Relaxed structures from a DFT study of gaseous SiH(OH)3; name: trihydroxysilane

They can include metastable forms and fragments. An ion may have rearranged or come apart. Learned potentials proposed many of the starting structures.

The cation of SiH(OH)3 (4 H, 3 O and 1 Si atoms, charge +1, doublet), relaxed in ωB97X-D3(BJ):
8
pbc="F F F"
Si -0.054 0.094 0.061
H 0.799 -1.395 -0.893
O 1.199 0.402 0.968
H 1.919 1.014 0.772
O -0.296 0.952 -1.24
H -1.08 0.943 -1.803
O -1.235 -0.773 0.644
H -1.251 -1.237 1.49
